Relaxed structures: FeTlO3

Shear strain was applied to FeTlO3 between [1-100] and [11-20]. The strain is the decrease of the right angle between them, in hundredths of a radian. Indices refer to the conventional cell of the ordered crystal (R-3). Only the atoms relaxed in the strained cells.

FeTlO3 (R-3), spin-polarized, relaxed in r2SCAN (VASP) (doubtful: two programs disagree under PBEsol):
{"group": "R-3", "cell": {"a": 4.95, "c": 21.197}, "sites": [["Fe", "6c", 0, 0, 0.3332], ["O", "18f", 0.0001, 0.389, 0.0486], ["Tl", "6c", 0, 0, 0.1163]]}

FeTlO3 (R-3), spin-polarized, relaxed in PBEsol (VASP) (doubtful: it relaxed to a cell whose proportions differ from the given one's by over 8%):
{"group": "R-3", "cell": {"a": 4.956, "c": 19.522}, "sites": [["Fe", "6c", 0, 0, 0.3333], ["O", "18f", 0.0001, 0.3912, 0.0525], ["Tl", "6c", 0, 0, 0.1206]]}

FeTlO3 (R-3), +0.75% shear strain between [1-100] and [11-20], spin-polarized, relaxed in r2SCAN (VASP):
10
Lattice="4.296 2.491 0 -4.2774 2.4589 0 1.4196 -2.4696 7.0746" pbc="T T T"
Fe 1.438 2.483 0.003
O -2.614 1.506 1.03
O 2.626 1.52 1.03
O 0.01 1.925 1.031
Tl -0.006 0.001 2.467
Tl 1.444 2.479 4.608
O 1.428 0.555 6.044
O -1.187 0.96 6.043
O 4.052 0.975 6.046
Fe 0 -0.003 7.072

FeTlO3 (R-3), +0.75% shear strain between [1-100] and [11-20], spin-polarized, relaxed in PBEsol (VASP):
{"group": "P-1", "cell": {"a": 4.94, "b": 4.956, "c": 7.106, "alpha": 69.68, "beta": 69.71, "gamma": 60.32}, "sites": [["Fe", "2i", 0.3333, 0.3328, 0.0002], ["O", "2i", 0.0519, 0.4441, 0.8425], ["O", "2i", 0.3389, 0.947, 0.1574], ["O", "2i", 0.4434, 0.6611, 0.8424], ["Tl", "2i", 0.1218, 0.1203, 0.6383]]}

FeTlO3 (R-3), +1.5% shear strain between [1-100] and [11-20], spin-polarized, relaxed in r2SCAN (VASP):
10
Lattice="4.3053 2.5071 0 -4.2681 2.4428 0 1.4103 -2.4642 7.0746" pbc="T T T"
Fe 1.448 2.49 0.003
O -2.608 1.497 1.028
O 2.631 1.528 1.032
O 0.021 1.925 1.03
Tl -0.011 0.002 2.467
Tl 1.458 2.483 4.608
O 1.427 0.561 6.045
O -1.184 0.958 6.042
O 4.055 0.988 6.046
Fe 0 -0.005 7.072

FeTlO3 (R-3), +1.5% shear strain between [1-100] and [11-20], spin-polarized, relaxed in PBEsol (VASP):
{"group": "P-1", "cell": {"a": 4.924, "b": 4.956, "c": 7.102, "alpha": 69.76, "beta": 69.81, "gamma": 60.65}, "sites": [["Fe", "2i", 0.3333, 0.3323, 0.0002], ["O", "2i", 0.0511, 0.4445, 0.8425], ["O", "2i", 0.339, 0.9466, 0.1572], ["O", "2i", 0.4433, 0.661, 0.8423], ["Tl", "2i", 0.123, 0.1199, 0.6383]]}

FeTlO3 (R-3), +2.25% shear strain between [1-100] and [11-20], spin-polarized, relaxed in r2SCAN (VASP) (doubtful: two programs disagree under PBEsol):
{"group": "P-1", "cell": {"a": 4.902, "b": 4.95, "c": 7.62, "alpha": 71.3, "beta": 71.37, "gamma": 60.97}, "sites": [["Fe", "2i", 0.3332, 0.3317, 0.0004], ["O", "2i", 0.0462, 0.4387, 0.8544], ["O", "2i", 0.3406, 0.9503, 0.1452], ["O", "2i", 0.4373, 0.6587, 0.854], ["Tl", "2i", 0.1199, 0.1153, 0.6512]]}

FeTlO3 (R-3), +2.25% shear strain between [1-100] and [11-20], spin-polarized, relaxed in PBEsol (VASP) (doubtful: two programs disagree under PBEsol):
{"group": "P-1", "cell": {"a": 4.908, "b": 4.956, "c": 7.099, "alpha": 69.84, "beta": 69.92, "gamma": 60.97}, "sites": [["Fe", "2i", 0.3334, 0.3317, 0.0002], ["O", "2i", 0.0503, 0.4449, 0.8425], ["O", "2i", 0.3392, 0.9462, 0.1571], ["O", "2i", 0.4432, 0.6608, 0.8422], ["Tl", "2i", 0.1242, 0.1196, 0.6383]]}
